Relaxed structures from a DFT study of these cases:
- an O vacancy with added F near the interface of Al2O3 on As-terminated In0.5Ga0.5As(001)
- an O vacancy near the interface of Al2O3 on As-terminated In0.5Ga0.5As(001)

They can include metastable forms and reference structures, such as a clean host or a free molecule. Learned potentials proposed many of the starting structures, and made any amorphous part.

A periodic cell (Al58As56Ga24H4In24O80), relaxed in r2SCAN:
246
Lattice="11.849 0 0 0 11.7451 0 -0.5169 -0.4714 31.2563" pbc="T T T"
As 0.941 0.746 0.245
As 7.977 2.142 0.197
As 4.166 4.734 0.199
As 8.119 7.74 0.272
As 10.633 4.818 0.396
H 5.265 5.761 0.422
As 0.653 6.487 0.475
As 9.608 9.699 0.646
As 3.496 9.373 0.657
In 11.801 2.759 1.574
In 5.744 2.941 1.649
In 5.813 8.723 1.57
Ga 2.663 11.476 1.621
Ga 8.536 0.017 1.719
Ga 2.622 5.714 1.883
Ga 9.011 5.922 1.866
In 11.701 8.589 1.878
As 4.132 1.303 3.01
As 10.086 1.377 3.117
As 7.391 4.398 3.12
As 4.189 7.18 3.184
As 7.279 10.171 3.218
As 1.433 4.107 3.298
As 1.397 10.116 3.303
As 10.147 7.268 3.518
Ga 8.688 2.808 4.582
In 5.662 11.643 4.639
Ga 2.86 2.7 4.668
In 5.713 5.692 4.69
Ga 2.807 8.619 4.673
In 11.583 11.587 4.665
In 11.724 5.62 4.776
Ga 8.663 8.722 4.772
As 1.436 1.252 6.123
As 7.332 1.327 6.089
As 4.129 10.126 6.146
As 4.183 4.162 6.17
As 10.037 4.191 6.166
As 1.465 7.151 6.171
As 7.307 7.177 6.169
As 10.054 10.139 6.215
In 11.685 2.723 7.591
Ga 2.803 5.654 7.591
Ga 8.688 5.693 7.619
In 11.676 8.608 7.626
In 5.722 8.655 7.619
Ga 2.762 11.544 7.639
Ga 8.674 11.609 7.598
In 5.771 2.722 7.656
As 4.16 7.111 9.05
As 4.156 1.251 9.123
As 10.075 1.265 9.066
As 1.425 4.21 9.058
As 7.349 4.214 9.122
As 10.063 7.143 9.109
As 1.42 10.061 9.127
As 7.332 10.124 9.071
Ga 8.734 2.713 10.536
Ga 2.789 2.765 10.536
Ga 2.809 8.537 10.527
Ga 8.671 8.642 10.537
In 11.652 5.622 10.554
In 5.714 5.67 10.573
In 5.763 11.533 10.609
In 11.639 11.537 10.564
As 1.397 1.317 11.967
As 10.073 4.128 12.039
As 1.466 7.04 12
As 7.302 7.161 12.021
As 4.214 9.945 11.999
As 10.019 10.085 12.043
As 7.384 1.281 12.059
As 4.157 4.187 12.079
Ga 2.815 11.515 13.245
In -0.183 8.525 13.341
Ga 8.628 5.607 13.387
In 5.829 2.775 13.549
Ga 8.715 -0.163 13.581
In -0.169 2.704 13.573
Ga 2.78 5.61 13.584
In 5.751 8.53 13.644
As 1.357 10.157 14.635
As 4.233 1.088 14.73
As 10.118 6.938 14.777
As 10.099 1.282 15.136
As 1.446 4.093 15.112
As 7.33 4.324 15.069
As 4.073 7.095 15.14
As 7.367 10.08 15.097
Ga 9.217 8.769 16.047
Ga 2.694 8.886 16.215
Ga 2.858 2.337 16.296
In -0.154 11.344 16.423
Ga 8.713 2.863 16.541
In -0.236 5.596 16.503
In 5.589 -0.249 16.56
In 5.53 5.488 16.699
As 0.726 7.865 17.459
H 8.415 0.291 17.827
As 1.998 0.429 17.771
As 4.427 3.35 17.775
As 7.314 1.331 17.879
As 10.665 9.385 17.874
As 3.65 10.324 17.958
As 10.038 4.364 18.15
As 6.677 6.364 18.87
H 1.113 7.687 18.911
Al 2.885 4.001 19.405
O 9.621 -0.268 19.747
O 1.275 4.692 19.73
Al -0.22 3.687 19.847
Al 8.87 5.924 19.816
O 0.011 1.9 19.927
Al 1.594 1.037 20.107
O 9.736 7.381 20.146
O 6.842 9.711 20.198
O 4.563 0.417 20.3
Al 7.461 1.804 20.358
Al 10.392 1.039 20.519
O 9.165 2.347 20.523
O 2.691 2.483 20.471
O 3.624 5.226 20.495
Al 8.346 10.665 20.548
Al 4.438 2.043 20.706
O 6.035 2.827 20.682
Al 6.772 8.002 20.709
Al 5.224 5.928 20.804
Al 5.654 10.957 20.811
Al 1.976 5.882 21.031
O 7.193 0.198 21.091
O 5.055 7.671 21.202
O 1.285 -0.104 21.344
O 8.667 5.034 21.405
O 2.469 7.54 21.439
O 11.107 3.874 21.565
Al 10.046 8.186 21.622
O 0.271 6.438 21.69
O 9.182 9.807 21.845
O -0.206 9.003 21.913
Al 9.273 3.458 21.962
O 4.682 10.173 22.109
Al 3.822 8.521 22.152
O 10.56 0.725 22.277
O 6.076 5.22 22.251
O 4.302 2.73 22.448
Al 6.1 3.455 22.401
Al 0.749 10.449 22.431
O 7.725 2.602 22.53
O 1.889 4.793 22.495
Al 7.798 6.246 22.52
Al 1.031 7.86 22.484
Al 0.089 5.006 22.647
Al 2.668 3.3 22.882
O 9.397 7.189 22.979
O 2.083 9.411 23.029
Al 9.764 10.744 23.237
Al 11.35 1.894 23.351
O 1.203 2.448 23.375
O 10.031 3.054 23.628
O 5.888 0.847 23.724
Al 4.782 11.083 23.658
O 4.007 7.797 23.816
Al 7.518 1.491 23.907
O -0.387 10.753 23.858
O 8.497 0.011 23.958
O 3.54 0.613 24.175
O 6.052 3.307 24.236
O 8.29 4.966 24.208
O 1.151 7.423 24.208
O 11.423 5.195 24.345
O 7.058 7.119 24.266
Al 4.651 2.051 24.424
O 6.128 10.11 24.414
O 9.061 9.429 24.525
O 3.197 3.393 24.65
Al 8.818 7.671 24.581
Al 2.574 8.628 24.672
Al 9.855 4.399 24.83
Al 5.369 7.291 24.798
O 3.757 10.058 24.92
Al 6.689 4.814 24.968
Al 7.742 10.468 24.973
O -0.146 1.483 25.076
Al 1.459 2.451 25.266
O 5.082 5.588 25.266
Al -0.146 -0.238 25.428
Al 0.765 6.119 25.383
Al 3.019 -0.209 25.72
O 7.931 1.749 25.695
Al 3.605 4.717 25.823
O 2.442 5.971 25.975
O 9.578 6.991 25.97
Al 5.332 9.942 26.038
O 1.355 10.809 25.968
O 4.957 2.074 26.242
O 2.434 1.385 26.319
O 0.958 3.76 26.282
O 5.32 8.185 26.344
O 9.839 3.55 26.386
O 2.237 8.51 26.413
O 10.278 0.043 26.479
Al 9.577 1.737 26.499
O 6.851 4.219 26.639
O 7.138 10.326 26.618
Al 6.601 2.454 26.653
O 4.429 11.218 26.915
O 0.28 6.747 26.994
Al 10.558 7.612 27.264
O 11.147 9.301 27.303
Al 1.133 9.623 27.402
Al 3.528 2.116 27.534
O 3.513 3.93 27.457
Al 2.141 7.036 27.529
Al 1.111 3.718 28.016
Al 10.618 10.882 28.008
Al 5.213 7.693 28.062
Al 9.695 3.777 28.221
O 9.41 1.989 28.286
O 6.927 2.108 28.331
Al 6.773 4.922 28.255
O 3.844 6.596 28.273
Al 7.698 10.087 28.287
O 6.599 6.653 28.414
O 8.408 8.53 28.4
O 0.462 11.203 28.393
O 1.862 2.2 28.656
O 11.342 4.178 28.671
O 8.467 4.966 28.72
O 1.7 5.352 28.728
O 1.762 8.509 28.731
Al 4.763 11.306 28.674
O 4.715 9.231 28.808
O 9.059 11.176 28.758
O 4.475 1.422 28.904
O 10.316 6.828 28.863
Al 3.65 4.95 28.98
O 6.555 11.257 29.018
Al 8.029 0.901 29.138
Al 8.427 6.908 29.096
O 5.459 4.175 29.168
O 2.986 11.109 29.218
Al -0.086 5.816 29.297
Al 1.559 0.527 29.37
Al 5.727 2.437 29.635
Al 3.075 9.341 29.614
H 9.516 9.42 30.472

A periodic cell (Al58As56Ga24H4In24O80), relaxed in HSE06:
246
Lattice="11.849 0 0 0 11.7451 0 -0.5169 -0.4714 31.2563" pbc="T T T"
As 0.951 0.732 0.236
As 7.959 2.131 0.195
As 4.166 4.716 0.171
As 8.13 7.739 0.277
As 10.641 4.787 0.374
H 5.264 5.745 0.393
As 0.643 6.462 0.469
As 3.486 9.335 0.629
As 9.615 9.685 0.655
In 11.813 2.739 1.571
In 5.808 8.714 1.561
Ga 2.673 11.45 1.61
Ga 8.539 0.002 1.728
In 5.734 2.918 1.651
Ga 2.629 5.694 1.868
Ga 9.018 5.893 1.852
In 11.706 8.565 1.88
As 4.143 1.272 3.015
As 10.102 1.357 3.117
As 7.394 4.37 3.115
As 4.205 7.156 3.172
As 7.283 10.147 3.213
As 1.439 4.091 3.292
As 1.41 10.088 3.299
As 10.161 7.234 3.511
Ga 8.701 2.783 4.592
Ga 2.866 2.677 4.673
In 5.726 5.671 4.691
Ga 2.825 8.589 4.679
In 5.679 11.616 4.651
In 11.601 11.562 4.668
In 11.74 5.598 4.785
Ga 8.677 8.694 4.774
As 1.446 1.226 6.133
As 7.35 1.294 6.104
As 4.204 4.135 6.175
As 10.063 4.162 6.176
As 1.482 7.12 6.186
As 7.323 7.147 6.175
As 4.161 10.086 6.159
As 10.079 10.108 6.218
In 11.706 2.697 7.617
Ga 2.824 5.62 7.619
Ga 8.712 5.665 7.634
In 5.755 8.618 7.649
In 11.701 8.582 7.643
Ga 2.785 11.511 7.646
Ga 8.701 11.575 7.621
In 5.786 2.691 7.67
As 4.182 1.207 9.136
As 10.11 1.23 9.094
As 1.447 4.17 9.099
As 7.368 4.182 9.131
As 4.192 7.075 9.081
As 10.1 7.109 9.125
As 1.448 10.033 9.142
As 7.369 10.083 9.106
Ga 2.811 2.701 10.577
Ga 8.753 2.684 10.557
In -0.164 5.604 10.592
In 5.735 5.614 10.605
Ga 2.844 8.516 10.559
Ga 8.732 8.607 10.581
In -0.164 11.51 10.596
In 5.778 11.483 10.631
As 1.439 1.252 12.044
As 1.5 7.028 12.034
As 7.322 7.125 12.032
As 7.394 1.24 12.065
As 4.195 4.109 12.113
As 10.112 4.089 12.061
As 4.246 9.911 12.059
As 10.112 10.04 12.094
Ga 8.661 5.582 13.389
Ga 2.861 11.458 13.373
In -0.046 8.55 13.461
Ga 8.749 -0.198 13.566
In 5.816 2.648 13.611
In -0.137 2.669 13.615
Ga 2.815 5.565 13.583
In 5.795 8.482 13.687
As 10.15 6.938 14.767
As 4.208 1.052 14.913
As 1.482 10.125 14.877
As 10.117 1.227 15.134
As 1.462 4.111 15.127
As 7.344 4.264 15.054
As 7.403 10.072 15.088
As 4.121 6.999 15.162
Ga 9.266 8.783 16.026
Ga 2.711 2.33 16.434
Ga 2.816 8.733 16.432
Ga 8.724 2.806 16.495
In -0.226 5.611 16.482
In -0.099 11.446 16.579
In 5.533 5.343 16.683
In 5.579 11.334 16.652
As 0.719 7.835 17.536
H 8.428 0.258 17.819
As 2.007 0.495 17.83
As 7.312 1.281 17.831
As 4.425 3.266 17.867
As 10.682 9.383 17.882
As 10.057 4.348 18.134
As 4.2 9.722 18.191
As 6.745 6.261 18.822
H 1.002 7.588 19
Al 2.881 4.038 19.434
Al 5.829 8.397 19.396
O 9.568 -0.287 19.739
O 1.284 4.731 19.734
Al -0.207 3.702 19.842
Al 8.943 5.875 19.796
O -0.034 1.93 20.017
O 6.763 9.783 20.018
Al 1.565 1.085 20.13
O 9.56 7.407 20.215
O 4.516 0.531 20.307
Al 7.453 1.771 20.262
Al 10.363 1.008 20.5
O 9.139 2.32 20.516
O 3.669 5.278 20.499
Al 8.264 10.643 20.496
Al 4.483 2.174 20.613
O 2.654 2.585 20.66
O 6.126 2.889 20.662
Al 5.579 11.021 20.716
Al 5.293 5.985 20.753
Al 2.001 5.922 21.03
O 5.093 7.744 20.987
O 7.144 0.201 21.061
O 1.202 -0.064 21.365
O 8.692 5.013 21.409
O 2.48 7.592 21.408
O 11.091 3.927 21.541
Al 9.944 8.252 21.63
O 0.289 6.45 21.68
O 9.085 9.839 21.841
Al 9.306 3.406 21.94
O -0.285 8.999 21.921
Al 3.875 8.545 22.062
O 4.667 10.211 22.056
O 6.209 5.316 22.206
O 10.5 0.688 22.267
O 4.388 2.812 22.404
Al 6.141 3.487 22.389
Al 1.02 7.895 22.446
Al 0.676 10.465 22.426
O 1.928 4.824 22.472
O 7.756 2.656 22.59
Al 0.139 4.996 22.625
Al 2.667 3.254 22.657
Al 7.914 5.919 22.751
O 9.123 7.245 22.923
O 2.015 9.446 23.006
Al 9.714 10.82 23.191
Al 11.392 1.847 23.291
O 1.191 2.498 23.259
O 10.085 3.016 23.602
Al 4.772 11.125 23.611
O 5.88 0.895 23.739
O 4.02 7.827 23.732
Al 7.501 1.535 23.932
O 11.391 10.741 23.858
O 8.471 0.053 23.983
O 3.534 0.646 24.128
O 6.053 3.391 24.228
O 8.335 4.902 24.228
O 1.153 7.435 24.158
O 11.409 5.22 24.308
Al 4.632 2.11 24.388
O 6.989 6.932 24.36
O 6.098 10.132 24.377
O 8.976 9.441 24.495
O 3.166 3.377 24.563
Al 8.718 7.71 24.604
Al 2.548 8.664 24.611
Al 9.925 4.314 24.822
Al 5.274 7.253 24.808
O 3.737 10.081 24.867
O -0.031 1.443 24.973
Al 6.658 4.894 25.008
Al 7.696 10.507 24.953
Al 1.51 2.463 25.163
O 4.993 5.569 25.278
Al 0.749 6.161 25.339
Al -0.148 -0.227 25.406
Al 3.008 -0.185 25.674
O 7.887 1.776 25.721
Al 3.516 4.678 25.78
O 2.409 5.98 25.944
O 9.543 7.049 25.947
O 1.35 10.816 25.941
Al 5.295 9.948 25.995
O 4.926 2.139 26.215
O 0.968 3.749 26.209
O 2.435 1.397 26.277
O 5.277 8.192 26.314
O 9.842 3.522 26.393
O 2.223 8.519 26.357
O 10.301 0.122 26.473
Al 9.499 1.744 26.555
O 6.847 4.268 26.648
O 7.099 10.313 26.591
Al 6.558 2.507 26.655
O 0.254 6.787 26.935
O 4.411 11.231 26.873
Al 10.539 7.642 27.241
O 11.127 9.335 27.266
O 3.441 3.935 27.439
Al 1.121 9.635 27.36
Al 3.494 2.122 27.509
Al 2.118 7.054 27.486
Al 1.114 3.727 27.947
Al 5.183 7.705 28.042
Al 10.612 10.912 27.985
Al 9.68 3.79 28.249
O 3.816 6.61 28.249
O 9.357 2.015 28.322
O 6.887 2.133 28.326
Al 6.754 4.955 28.269
Al 7.681 10.095 28.254
O 6.579 6.684 28.41
O 8.408 8.548 28.387
O 0.453 11.209 28.372
Al 4.742 -0.431 28.634
O 1.836 2.2 28.618
O 11.342 4.182 28.626
O 8.452 4.992 28.719
O 1.67 5.374 28.689
O 1.755 8.529 28.68
O 9.034 11.2 28.705
O 10.316 6.837 28.835
O 4.699 9.248 28.775
O 4.45 1.43 28.872
Al 3.61 4.966 28.95
O 6.538 11.268 28.984
Al 7.972 0.903 29.136
O 5.422 4.194 29.136
Al 8.426 6.934 29.095
O 2.978 11.117 29.196
Al 1.549 0.534 29.348
Al -0.098 5.808 29.288
Al 5.681 2.456 29.623
Al 3.06 9.351 29.586
H 9.513 9.423 30.48

A periodic cell (Al58As56FGa24H4In24O80, net moment 1 μB), relaxed in r2SCAN:
247
Lattice="11.849 0 0 0 11.7451 0 -0.5169 -0.4714 31.2563" pbc="T T T"
As 0.931 0.707 0.2
As 4.114 4.666 0.181
As 8.105 7.707 0.243
As 7.951 2.057 0.263
As 10.61 4.749 0.378
H 5.223 5.677 0.429
As 0.628 6.429 0.501
As 3.455 9.304 0.608
As 9.589 9.66 0.647
In 11.775 2.691 1.57
In 5.766 8.67 1.559
Ga 2.624 11.407 1.597
In 5.691 2.876 1.682
Ga 8.508 11.698 1.749
Ga 8.974 5.87 1.835
Ga 2.594 5.643 1.895
In 11.66 8.537 1.896
As 4.079 1.234 3.01
As 10.066 1.316 3.117
As 7.355 4.353 3.106
As 4.156 7.121 3.171
As 7.237 10.11 3.209
As 1.392 4.045 3.297
As 1.369 10.065 3.296
As 10.099 7.202 3.508
Ga 8.657 2.756 4.569
In 5.627 11.587 4.642
Ga 2.817 2.644 4.679
In 5.678 5.643 4.69
Ga 2.778 8.563 4.668
In 11.559 11.536 4.676
In 11.685 5.564 4.779
Ga 8.619 8.666 4.771
As 1.394 1.207 6.13
As 7.297 1.282 6.076
As 4.098 10.064 6.137
As 4.141 4.118 6.166
As 9.992 4.135 6.152
As 1.427 7.103 6.16
As 7.254 7.138 6.165
As 10.011 10.09 6.206
In 11.637 2.681 7.599
Ga 2.757 5.61 7.601
Ga 8.638 5.644 7.596
In 5.678 8.607 7.647
In 11.636 8.559 7.622
Ga 2.73 11.488 7.623
Ga 8.635 11.567 7.601
In 5.732 2.677 7.652
As 4.113 1.197 9.096
As 10.029 1.23 9.074
As 1.369 4.171 9.064
As 7.296 4.189 9.107
As 4.096 7.076 9.072
As 10.014 7.079 9.069
As 1.381 10.025 9.103
As 7.298 10.086 9.078
Ga 2.737 2.695 10.514
Ga 8.683 2.707 10.531
Ga 8.657 8.583 10.516
In 5.655 5.624 10.586
In 11.585 5.59 10.557
Ga 2.733 8.511 10.552
In 5.716 11.502 10.609
In 11.619 11.501 10.554
As 1.359 1.273 11.988
As 7.336 1.275 12.027
As 4.075 4.112 12.049
As 1.335 7.049 12.016
As 7.258 7.135 11.992
As 4.141 9.942 12.008
As 10.041 10.005 12
As 10.035 4.094 12.062
Ga 2.755 11.484 13.322
Ga 8.747 -0.193 13.443
Ga 8.591 5.609 13.384
In 5.751 2.717 13.545
Ga 2.638 5.535 13.49
In -0.221 8.545 13.502
In -0.212 2.645 13.609
In 5.712 8.529 13.612
As 4.119 1.123 14.821
As 1.387 10.139 14.832
As 9.927 7.028 14.852
As 7.375 10.153 14.917
As 7.271 4.295 15.017
As 3.963 6.99 14.952
As 10.084 1.139 15.087
As 1.345 4.117 15.155
Ga 2.807 8.745 16.279
Ga 8.762 8.656 16.313
Ga 2.731 2.38 16.427
Ga 8.77 2.844 16.39
In 5.611 11.431 16.432
In 5.487 5.555 16.541
In 11.487 5.694 16.466
In -0.137 11.402 16.628
As 0.704 7.881 17.513
As 6.545 7.811 17.553
As 7.306 1.336 17.749
H 8.399 0.283 17.763
As 2.064 0.481 17.833
As 4.504 3.396 17.809
As 10.582 9.352 17.95
As 4.599 9.468 17.891
As 9.935 4.551 18.286
H 1.022 7.56 18.96
Al 2.964 4.032 19.42
O 9.692 -0.118 19.728
O 1.399 4.782 19.751
F 6.888 5.582 19.825
Al -0.194 3.899 19.888
Al 6.914 8.138 19.892
O 0.02 2.108 19.969
Al 8.805 5.809 20.01
Al 1.562 1.155 20.086
Al 7.499 1.877 20.149
O 6.964 9.86 20.098
O 4.562 0.497 20.307
Al 10.442 1.188 20.505
O 9.155 2.45 20.54
O 3.832 5.252 20.513
O 8.576 7.556 20.49
Al 8.393 10.85 20.497
Al 4.525 2.14 20.65
O 2.724 2.596 20.651
O 6.152 2.938 20.686
Al 5.692 11.029 20.673
Al 5.461 5.789 20.891
O 7.198 0.332 21.006
Al 2.143 5.941 21.03
O 5.553 7.558 21.015
O 1.126 0 21.305
O 2.686 7.612 21.387
O 11.158 3.965 21.636
O 8.739 5.059 21.631
O 0.426 6.486 21.607
Al 9.838 8.353 21.666
O -0.299 8.984 21.841
O 9.131 9.984 21.857
Al 4.204 8.404 21.968
O 4.811 10.121 21.992
Al 9.349 3.421 22.05
O 10.503 0.856 22.288
O 4.439 2.77 22.441
O 6.25 5.23 22.391
Al 1.11 7.955 22.374
Al 0.664 10.498 22.371
Al 6.197 3.412 22.457
O 2.028 4.854 22.487
Al 0.226 5.086 22.648
O 7.816 2.663 22.674
Al 2.732 3.269 22.703
Al 7.943 6.011 22.942
O 9.34 7.252 22.991
O 1.958 9.492 23.012
Al 9.757 10.968 23.201
Al 11.428 1.952 23.348
O 1.258 2.521 23.305
Al 4.825 11.062 23.576
O 5.91 0.835 23.725
O 10.113 3.097 23.712
O 4.163 7.803 23.67
O 11.424 10.819 23.81
O 8.492 0.114 24.014
Al 7.49 1.567 24.019
O 3.556 0.591 24.101
O 1.279 7.384 24.07
O 7.127 7.189 24.193
O 6.116 3.233 24.304
O -0.376 5.264 24.329
Al 4.654 2.019 24.429
O 8.32 4.957 24.407
O 6.169 10.104 24.367
Al 2.618 8.651 24.54
O 9.094 9.53 24.513
O 3.257 3.365 24.6
Al 8.855 7.812 24.624
Al 5.434 7.263 24.764
O 3.802 10.042 24.826
Al 9.978 4.397 24.932
O -0.002 1.475 25.012
Al 7.752 10.531 24.962
Al 6.699 4.673 25.131
Al 1.558 2.462 25.201
O 5.155 5.56 25.255
Al 0.854 6.178 25.312
Al -0.109 -0.211 25.395
Al 3.045 -0.229 25.657
O 7.91 1.733 25.818
Al 3.634 4.681 25.795
O 2.511 5.968 25.923
O 1.383 10.797 25.904
O 9.609 7.035 25.95
Al 5.354 9.917 25.984
O 1.014 3.748 26.237
O 2.485 1.365 26.273
O 4.968 2.019 26.255
O 5.353 8.158 26.297
O 2.281 8.503 26.301
O 10.34 0.107 26.48
O 9.874 3.531 26.468
Al 9.547 1.738 26.605
O 7.147 10.306 26.593
Al 6.572 2.37 26.796
O 6.825 4.134 26.77
O 0.334 6.786 26.895
O 4.436 11.167 26.87
Al 10.615 7.612 27.249
O 11.175 9.312 27.256
Al 1.171 9.615 27.321
O 3.549 3.914 27.437
Al 3.526 2.092 27.532
Al 2.182 7.045 27.465
Al 1.131 3.708 27.973
Al 5.235 7.673 28.033
Al 10.661 10.887 27.989
O 3.865 6.579 28.238
Al 9.718 3.755 28.339
Al 7.73 10.06 28.257
O 0.511 11.192 28.341
O 9.402 1.979 28.378
Al 6.777 4.9 28.358
O 6.618 6.636 28.396
O 8.45 8.504 28.359
O 6.923 2.077 28.461
O 1.884 2.184 28.615
O 1.802 8.504 28.639
Al 4.779 11.267 28.64
O -0.463 4.152 28.684
O 1.712 5.352 28.687
O 9.083 11.158 28.724
O 8.487 4.97 28.758
O 10.381 6.802 28.832
O 4.732 9.21 28.769
O 4.483 1.388 28.889
Al 3.644 4.942 28.97
O 6.576 11.214 28.999
Al 8.47 6.9 29.092
Al 8.024 0.844 29.223
O 5.446 4.156 29.229
O 3.012 11.086 29.195
Al 1.586 0.505 29.35
Al -0.046 5.779 29.344
Al 3.089 9.318 29.58
Al 5.677 2.408 29.728
H 9.513 9.403 30.48

A periodic cell (Al58As56FGa24H4In24O80, charge +1), relaxed in r2SCAN:
247
Lattice="11.849 0 0 0 11.7451 0 -0.5169 -0.4714 31.2563" pbc="T T T"
As 0.929 0.716 0.22
As 4.13 4.689 0.194
As 7.957 2.08 0.254
As 8.113 7.724 0.258
As 10.628 4.787 0.395
H 5.239 5.706 0.42
As 0.649 6.459 0.508
As 3.469 9.327 0.629
As 9.599 9.68 0.649
In 11.79 2.72 1.57
In 5.786 8.694 1.562
Ga 2.64 11.433 1.605
In 5.709 2.903 1.686
Ga 8.519 -0.021 1.75
Ga 2.611 5.673 1.903
Ga 8.992 5.898 1.853
In 11.678 8.568 1.896
As 4.097 1.261 3.013
As 10.078 1.349 3.119
As 7.374 4.378 3.113
As 4.174 7.15 3.178
As 7.252 10.137 3.214
As 1.409 4.072 3.3
As 1.387 10.09 3.303
As 10.121 7.237 3.516
Ga 8.675 2.787 4.576
In 5.645 11.617 4.64
Ga 2.836 2.672 4.674
In 5.696 5.67 4.689
Ga 2.796 8.589 4.671
In 11.575 11.567 4.668
In 11.706 5.595 4.775
Ga 8.639 8.7 4.769
As 1.414 1.234 6.125
As 7.315 1.308 6.081
As 4.118 10.095 6.139
As 4.16 4.146 6.163
As 10.012 4.175 6.159
As 1.446 7.129 6.166
As 7.275 7.169 6.16
As 10.031 10.124 6.204
In 5.752 2.709 7.644
In 11.662 2.713 7.586
Ga 2.781 5.635 7.594
Ga 8.657 5.689 7.596
In 5.704 8.638 7.636
In 11.656 8.595 7.612
Ga 2.748 11.519 7.616
Ga 8.66 11.598 7.596
As 4.134 1.227 9.093
As 10.055 1.265 9.065
As 1.398 4.194 9.061
As 7.321 4.221 9.099
As 4.123 7.104 9.061
As 10.029 7.137 9.079
As 1.401 10.056 9.101
As 7.324 10.113 9.075
Ga 2.76 2.716 10.509
Ga 8.713 2.743 10.511
In 11.605 5.624 10.523
Ga 2.76 8.537 10.526
Ga 8.675 8.637 10.538
In 11.644 11.542 10.541
In 5.685 5.659 10.567
In 5.743 11.532 10.589
As 1.38 1.301 11.996
As 7.363 1.312 12.009
As 4.11 4.14 12.036
As 10.065 4.128 12.042
As 1.358 7.075 11.981
As 7.29 7.152 11.999
As 4.173 9.966 11.983
As 10.058 10.09 12.029
Ga 2.794 11.5 13.292
Ga 2.642 5.547 13.443
Ga 8.639 5.63 13.378
Ga 8.757 -0.1 13.478
In 5.777 2.736 13.523
In -0.194 8.575 13.453
In -0.183 2.707 13.594
In 5.739 8.561 13.585
As 4.139 1.15 14.801
As 9.989 7.047 14.826
As 1.403 10.17 14.786
As 3.985 6.988 14.885
As 7.415 10.176 14.905
As 7.309 4.305 15.021
As 10.113 1.261 15.149
As 1.384 4.144 15.147
Ga 2.722 8.659 16.182
Ga 8.884 8.717 16.259
In 5.685 -0.232 16.384
Ga 2.757 2.395 16.421
Ga 8.678 2.842 16.467
In 5.456 5.528 16.496
In 11.497 5.676 16.459
In -0.09 11.439 16.6
As 6.658 7.743 17.383
As 0.697 7.872 17.499
As 4.618 9.436 17.665
H 8.426 0.281 17.806
As 2.104 0.482 17.814
As 7.317 1.312 17.842
As 4.514 3.414 17.801
As 10.64 9.414 17.919
As 9.92 4.468 18.216
H 1.082 7.628 18.942
Al 2.939 4.017 19.405
Al 5.989 8.472 19.502
O 9.632 -0.208 19.743
O 1.347 4.737 19.724
F 6.836 5.709 19.835
Al -0.212 3.79 19.851
O -0.001 2.009 19.963
Al 8.739 5.83 19.954
Al 1.575 1.112 20.079
O 6.824 9.864 20.118
O 4.609 0.504 20.304
Al 7.497 1.825 20.269
O 9.151 7.449 20.314
Al 10.415 1.089 20.514
O 9.167 2.391 20.54
O 3.778 5.245 20.496
Al 8.362 10.707 20.525
O 2.714 2.564 20.582
Al 4.502 2.142 20.664
O 6.137 2.912 20.695
Al 5.384 5.876 20.886
O 5.251 7.649 20.925
Al 5.712 11.095 20.854
Al 2.07 5.905 21.011
O 7.255 0.273 21.124
O 1.203 -0.045 21.314
O 2.579 7.573 21.376
O 11.118 3.952 21.574
O 8.678 5.024 21.57
O 0.35 6.455 21.625
Al 9.938 8.251 21.631
O -0.247 8.985 21.859
O 9.143 9.869 21.864
Al 9.333 3.414 22.016
Al 3.976 8.49 22.049
O 4.744 10.158 22.059
O 10.528 0.769 22.284
O 4.396 2.784 22.431
Al 6.165 3.446 22.449
O 6.203 5.277 22.358
Al 1.077 7.903 22.4
Al 0.718 10.466 22.385
O 1.976 4.833 22.475
O 7.787 2.652 22.642
Al 0.171 5.038 22.637
Al 2.709 3.282 22.772
Al 7.937 5.994 22.914
O 9.319 7.216 22.995
O 2.06 9.438 22.976
Al 9.761 10.853 23.215
Al 11.41 1.889 23.348
O 1.229 2.503 23.315
Al 4.798 11.063 23.645
O 5.891 0.837 23.71
O 10.107 3.066 23.669
O 4.11 7.783 23.703
O 11.452 10.759 23.823
O 8.5 0.069 23.992
Al 7.497 1.523 23.976
O 3.545 0.589 24.145
O 1.225 7.407 24.11
O 7.103 7.153 24.202
O 6.079 3.259 24.28
O -0.399 5.233 24.325
Al 4.648 2.023 24.441
O 8.304 4.923 24.371
O 6.157 10.113 24.401
O 9.087 9.499 24.53
O 3.23 3.361 24.613
Al 8.837 7.777 24.621
Al 2.603 8.627 24.596
Al 5.41 7.252 24.772
Al 9.955 4.36 24.908
O 3.785 10.029 24.871
O -0.025 1.434 25.018
Al 7.754 10.515 24.985
Al 6.683 4.682 25.123
Al 1.522 2.435 25.225
O 5.128 5.554 25.273
Al 0.811 6.163 25.327
Al -0.122 -0.255 25.41
Al 3.034 -0.239 25.702
O 7.897 1.712 25.78
Al 3.612 4.678 25.813
O 2.472 5.951 25.926
O 1.376 10.773 25.929
O 9.585 7.013 25.959
Al 5.355 9.907 26.024
O 2.464 1.355 26.301
O 4.956 2.026 26.255
O 0.981 3.723 26.252
O 5.347 8.145 26.309
O 2.268 8.48 26.346
O 9.857 3.502 26.445
O 10.316 0.072 26.479
Al 9.531 1.708 26.591
O 7.149 10.292 26.617
Al 6.571 2.361 26.775
O 6.83 4.125 26.756
O 0.303 6.769 26.912
O 4.441 11.172 26.892
Al 10.583 7.599 27.263
O 11.16 9.296 27.271
O 3.526 3.904 27.448
Al 1.154 9.594 27.357
Al 2.15 7.015 27.494
Al 3.514 2.085 27.551
Al 1.113 3.694 27.988
Al 5.219 7.654 28.042
Al 10.644 10.87 28.001
O 3.849 6.56 28.243
Al 9.704 3.738 28.313
Al 6.77 4.886 28.35
Al 7.721 10.041 28.284
O 6.913 2.049 28.437
O 9.39 1.961 28.362
O 6.606 6.622 28.41
O 8.448 8.487 28.368
O 0.491 11.181 28.359
O 1.873 2.176 28.636
O 11.364 4.137 28.687
O 1.693 5.341 28.695
O 1.779 8.481 28.675
O 9.072 11.144 28.742
Al 4.769 11.258 28.663
O 8.477 4.947 28.759
O 10.359 6.786 28.848
O 4.718 9.194 28.774
O 4.472 1.378 28.905
Al 3.636 4.927 28.982
O 6.565 11.195 29.025
Al 8.458 6.884 29.106
Al 8.015 0.833 29.221
O 5.441 4.136 29.218
O 2.995 11.071 29.197
Al 1.571 0.496 29.362
Al -0.073 5.763 29.357
Al 3.077 9.304 29.592
Al 5.685 2.393 29.718
H 9.522 9.411 30.48
